Relaxed surfaces of TaHf2C3N3Zr3 (P2/m)

Miller indices refer to the conventional cell with roughly a = 9.7 Å, b = 3.2 Å, c = 5.6 Å, beta = 125.2°. A slab's termination, or an adsorbate's site, needn't be the most stable one. Unless it was free, the lattice is the bulk crystal's, which may come from another functional.

A (001) slab (9 C, 6 Hf, 9 N, 3 Ta and 9 Zr atoms), relaxed in r2SCAN with the first 12 atoms held:
36
Lattice="3.2373 0 0 0 9.7071 0 0 0 26.5133" pbc="T T F"
Hf 0 0.017 12.098
C 1.619 1.667 12.096
Ta 0 3.236 12.097
C 1.619 4.804 12.098
Hf 0 6.454 12.096
C 1.619 8.089 12.097
N 0 0 14.395
Zr 1.619 1.631 14.389
N 0 3.242 14.372
Zr 1.619 4.853 14.395
N 0 6.464 14.418
Zr 1.619 8.075 14.4
C 1.619 1.543 7.483
C 1.619 4.851 7.471
C 1.619 8.161 7.478
Hf 0 3.212 7.588
Hf 0 6.491 7.576
Ta 0 9.705 7.695
N 0 0.006 9.77
Zr 1.619 1.64 9.83
N 0 3.233 9.779
Zr 1.619 4.841 9.809
N 0 6.466 9.76
Zr 1.619 8.078 9.82
C 1.619 1.617 16.723
Hf 0 3.259 16.661
C 1.619 4.896 16.714
Ta 0 6.471 16.668
C 1.619 8.051 16.717
Hf 0 9.685 16.664
Zr 1.619 1.619 18.892
Zr 1.619 4.868 18.88
Zr 1.619 8.078 18.885
N 0 3.245 18.989
N 0 6.471 18.983
N 0 9.701 18.997

A (31-1) slab (15 C, 10 Hf, 15 N, 5 Ta and 15 Zr atoms), relaxed in r2SCAN:
60
Lattice="6.4861 0 0 -3.2033 9.7294 0 0 0 24.2242" pbc="T T F"
C 4.873 1.616 7.479
C 1.595 4.906 7.478
C -1.55 8.068 7.515
N 1.629 1.616 7.553
Hf 3.245 3.232 7.61
Zr 0 3.266 7.611
N -1.577 4.896 7.56
Zr 3.268 6.489 7.624
N 1.625 8.076 7.569
Hf -3.185 9.727 7.641
Zr 0.052 9.696 7.631
Ta 0.017 6.49 7.729
N 0.014 3.242 9.794
C 3.254 3.236 9.774
C 0.007 6.507 9.771
N 3.277 6.496 9.791
C -3.181 9.708 9.811
N 0.032 9.708 9.802
Zr 1.629 1.6 9.869
Hf 4.887 1.608 9.868
Hf 1.645 4.86 9.858
Zr 4.872 4.868 9.86
Ta -1.612 8.115 9.867
Zr 1.673 8.115 9.871
Ta 0 0 12.112
Zr 3.243 0 12.112
N 1.623 1.605 12.11
C 4.889 1.593 12.13
Zr 0.015 3.231 12.133
Hf 3.272 3.234 12.132
N -1.602 4.865 12.112
C 1.641 4.865 12.112
Hf 0.01 6.495 12.092
Zr 3.268 6.498 12.092
C -1.606 8.137 12.094
N 1.66 8.125 12.114
N 3.251 0.022 14.422
C 6.464 0.021 14.413
Zr 1.61 1.615 14.353
Ta 4.895 1.615 14.357
N 0.006 3.233 14.433
Zr -1.589 4.861 14.364
Hf 1.638 4.869 14.366
C 0.029 6.493 14.45
N 3.269 6.487 14.43
Hf -1.604 8.121 14.356
Zr 1.654 8.129 14.356
C 3.275 3.223 14.453
Ta 3.266 3.24 16.495
Zr 3.231 0.034 16.593
Hf 6.468 0.003 16.584
Zr 0.015 3.241 16.601
Hf 0.038 6.497 16.614
Zr 3.283 6.463 16.613
N 1.658 1.653 16.655
C 4.833 1.661 16.709
C 1.688 4.823 16.746
N 4.86 4.834 16.664
C -1.59 8.113 16.745
N 1.653 8.113 16.671
